Relaxed structures from a DFT study of the gas-phase reaction Si(CH3)3(OCH3) + Si(NH2)4 → Si(CH3)3(NHSi(NH2)3) + CH3OH; second reactant: a molecular model of an amino group, surface modeled: silicon nitride

They can include metastable forms and fragments. Learned potentials proposed many of the starting structures.

The products' complex (4 C, 20 H, 4 N, 1 O and 2 Si atoms, singlet), relaxed in ωB97X-D3(BJ):
31
pbc="F F F"
C 2.287 -2.483 -0.357
H 2.335 -3.088 -1.276
H 2.16 -1.423 -0.652
H 3.254 -2.588 0.17
O 1.201 -2.954 0.417
Si -1.138 0.553 -1.095
C -1.199 -0.611 -2.558
H -1.83 -1.488 -2.342
H -0.191 -0.975 -2.815
H -1.615 -0.109 -3.446
C -0.053 2.028 -1.484
H -0.45 2.596 -2.34
H 0.973 1.71 -1.73
H -0.007 2.709 -0.619
C -2.866 1.173 -0.722
H -2.858 1.9 0.106
H -3.534 0.342 -0.444
H -3.299 1.679 -1.601
N 0.631 -1.104 2.607
H -0.193 -1.626 2.877
H 1.217 -0.959 3.419
Si 0.366 0.288 1.587
N -0.48 -0.34 0.242
H -0.301 -1.321 0.056
H 1.173 -2.436 1.246
N -0.566 1.627 2.118
H -1.572 1.572 2.137
H -0.207 2.259 2.816
N 1.953 0.937 1.445
H 2.078 1.816 0.966
H 2.731 0.319 1.271
